Relaxed structures: Fm-3m CaS(100) on R-3m RbLuS2(0001)

5 cells of CaS(100) on 6 of RbLuS2(0001), with [011] along [11-20]; the film is strained by +2.1% and −1.8% in the plane and +0.2% along its normal. The learned potential PET-MAD placed the film on the substrate, for up to three pairs of terminations. DFT then relaxed up to 6 Å on each side of the interface, with the rest of the substrate held and the rest of the film rigid, and the same atoms of each slab alone.

The interface (35 Ca, 18 Lu, 18 Rb and 71 S atoms), relaxed in r2SCAN+rVV10:
142
Lattice="-1.9743 3.4196 0 -17.7686 -10.2587 0 0 0 56" pbc="T T F"
Rb -15.816 -6.852 6.579
Rb -9.893 -3.432 6.579
Rb -3.97 -0.012 6.579
S -13.822 -7.978 8.648
S -7.899 -4.559 8.648
S -1.976 -1.139 8.648
S -17.778 -7.982 8.657
S -11.855 -4.562 8.657
S -5.932 -1.142 8.657
Lu -15.818 -9.129 10.112
Lu -13.813 -5.695 10.091
Lu -9.896 -5.71 10.112
Lu -7.89 -2.275 10.091
Lu -3.973 -2.29 10.112
Lu -1.967 1.144 10.091
S -15.791 -6.835 11.558
S -11.858 -6.844 11.559
S -9.868 -3.415 11.558
S -5.935 -3.424 11.559
S -3.946 0.004 11.558
S -0.012 -0.004 11.559
Rb -17.769 -7.979 13.877
Rb -13.82 -7.979 13.877
Rb -11.846 -4.559 13.877
Rb -7.897 -4.559 13.877
Rb -5.923 -1.14 13.877
Rb -1.974 -1.14 13.877
S -15.794 -9.119 16.236
S -13.82 -5.699 16.236
S -9.871 -5.699 16.236
S -7.897 -2.28 16.236
S -3.949 -2.28 16.236
S -1.974 1.14 16.236
Lu -15.794 -6.839 17.677
Lu -11.846 -6.839 17.677
Lu -9.872 -3.42 17.677
Lu -5.923 -3.42 17.677
Lu -3.949 0 17.677
Lu 0 0 17.677
S -17.769 -7.979 19.119
S -13.82 -7.979 19.119
S -11.846 -4.559 19.119
S -7.897 -4.559 19.119
S -5.923 -1.14 19.119
S -1.974 -1.14 19.119
Rb -15.794 -9.119 21.478
Rb -13.82 -5.699 21.478
Rb -9.872 -5.699 21.478
Rb -7.897 -2.28 21.478
Rb -3.949 -2.28 21.478
Rb -1.974 1.14 21.478
S -17.765 -10.254 23.827
S -15.802 -6.841 23.837
S -11.835 -6.829 23.84
S -9.88 -3.42 23.843
S -5.92 -3.414 23.826
S -3.958 -0.002 23.834
Lu -17.796 -7.992 25.284
Lu -13.804 -7.966 25.269
Lu -11.864 -4.565 25.298
Lu -7.881 -4.545 25.273
Lu -5.944 -1.147 25.275
Lu -1.958 -1.127 25.269
S -15.809 -9.124 26.708
S -13.817 -5.694 26.717
S -9.873 -5.693 26.73
S -7.887 -2.27 26.716
S -3.962 -2.281 26.708
S -1.978 1.141 26.713
Rb -15.797 -6.835 28.747
Rb -9.845 -3.39 28.775
Rb -3.981 -0.006 28.758
S -15.718 -6.649 32.269
S -12.145 -4.588 32.321
Ca -5.848 -3.233 32.316
S -8.628 -2.558 32.276
S -5.037 -0.484 32.268
S -1.51 1.552 32.33
Ca -16.532 -9.401 32.383
Ca -12.924 -7.317 32.361
Ca -2.269 -1.168 32.44
Ca -9.411 -5.291 32.451
Ca -15.713 -6.647 35.139
S -5.843 -3.229 35.134
Ca -8.599 -2.54 35.145
Ca -5.061 -0.498 35.141
S -16.501 -9.382 35.162
S -12.952 -7.333 35.154
S -9.393 -5.279 35.189
Ca -12.166 -4.599 35.161
S -2.294 -1.18 35.184
Ca -1.496 1.561 35.164
Ca -16.502 -9.384 37.994
Ca -12.948 -7.332 37.994
S -15.712 -6.648 37.994
Ca -9.394 -5.28 37.994
S -12.159 -4.596 37.994
Ca -5.841 -3.228 37.994
S -8.605 -2.545 37.994
Ca -2.287 -1.177 37.994
S -5.051 -0.493 37.994
S -1.497 1.559 37.994
S -16.502 -9.384 40.841
S -12.948 -7.332 40.841
Ca -15.712 -6.648 40.841
S -9.394 -5.28 40.841
Ca -12.159 -4.596 40.841
S -5.841 -3.228 40.841
Ca -8.605 -2.545 40.841
S -2.287 -1.177 40.841
Ca -5.051 -0.493 40.841
Ca -1.497 1.559 40.841
Ca -16.502 -9.384 43.688
Ca -12.948 -7.332 43.688
S -15.712 -6.648 43.688
Ca -9.394 -5.28 43.688
S -12.159 -4.596 43.688
Ca -5.841 -3.228 43.688
S -8.605 -2.545 43.688
Ca -2.287 -1.177 43.688
S -5.051 -0.493 43.688
S -1.497 1.559 43.688
S -16.501 -9.385 46.508
S -12.947 -7.334 46.508
Ca -15.709 -6.649 46.543
S -9.394 -5.282 46.508
Ca -12.155 -4.598 46.543
S -5.84 -3.23 46.508
Ca -8.601 -2.546 46.543
S -2.286 -1.178 46.508
Ca -5.048 -0.494 46.543
Ca -1.494 1.558 46.543
Ca -16.497 -9.388 49.298
Ca -12.943 -7.336 49.298
Ca -9.389 -5.284 49.298
Ca -5.836 -3.232 49.298
Ca -2.282 -1.181 49.298
S -15.707 -6.651 49.381
S -12.154 -4.599 49.381
S -8.6 -2.547 49.381
S -5.046 -0.496 49.381
S -1.493 1.556 49.381

The strained slab of Fm-3m CaS(100) alone (35 Ca and 35 S atoms), relaxed in r2SCAN+rVV10:
70
Lattice="-1.9743 3.4196 0 -17.7686 -10.2587 0 0 0 30.24" pbc="T T F"
S -15.716 -6.645 6.579
S -12.162 -4.593 6.579
S -8.608 -2.541 6.579
S -5.055 -0.49 6.579
S -1.501 1.562 6.579
Ca -16.506 -9.381 6.673
Ca -12.952 -7.329 6.673
Ca -9.398 -5.277 6.673
Ca -5.844 -3.226 6.673
Ca -2.291 -1.174 6.673
S -16.507 -9.379 9.448
S -12.953 -7.328 9.447
Ca -15.717 -6.644 9.425
S -9.399 -5.276 9.447
Ca -12.163 -4.592 9.425
S -5.846 -3.224 9.447
Ca -8.609 -2.541 9.425
S -2.292 -1.172 9.448
Ca -5.056 -0.489 9.425
Ca -1.502 1.563 9.425
Ca -16.508 -9.378 12.274
Ca -12.954 -7.326 12.274
S -15.718 -6.642 12.274
Ca -9.401 -5.274 12.274
S -12.165 -4.591 12.274
Ca -5.847 -3.223 12.274
S -8.611 -2.539 12.274
Ca -2.293 -1.171 12.274
S -5.057 -0.487 12.274
S -1.504 1.565 12.274
S -16.508 -9.378 15.12
S -12.954 -7.326 15.12
Ca -15.718 -6.642 15.12
S -9.401 -5.274 15.12
Ca -12.165 -4.591 15.12
S -5.847 -3.223 15.12
Ca -8.611 -2.539 15.12
S -2.293 -1.171 15.12
Ca -5.057 -0.487 15.12
Ca -1.504 1.565 15.12
Ca -16.508 -9.378 17.967
Ca -12.954 -7.326 17.967
S -15.718 -6.642 17.967
Ca -9.401 -5.274 17.967
S -12.165 -4.591 17.967
Ca -5.847 -3.223 17.967
S -8.611 -2.539 17.967
Ca -2.293 -1.171 17.967
S -5.057 -0.487 17.967
S -1.504 1.565 17.967
S -16.507 -9.38 20.788
S -12.954 -7.328 20.788
Ca -15.715 -6.644 20.823
S -9.4 -5.276 20.788
Ca -12.161 -4.592 20.823
S -5.846 -3.224 20.788
Ca -8.608 -2.54 20.823
S -2.292 -1.173 20.788
Ca -5.054 -0.489 20.823
Ca -1.5 1.563 20.823
Ca -16.503 -9.382 23.577
Ca -12.949 -7.33 23.577
Ca -9.395 -5.278 23.577
Ca -5.842 -3.227 23.577
Ca -2.288 -1.175 23.577
S -15.714 -6.645 23.66
S -12.16 -4.593 23.66
S -8.606 -2.542 23.66
S -5.053 -0.49 23.66
S -1.499 1.562 23.66
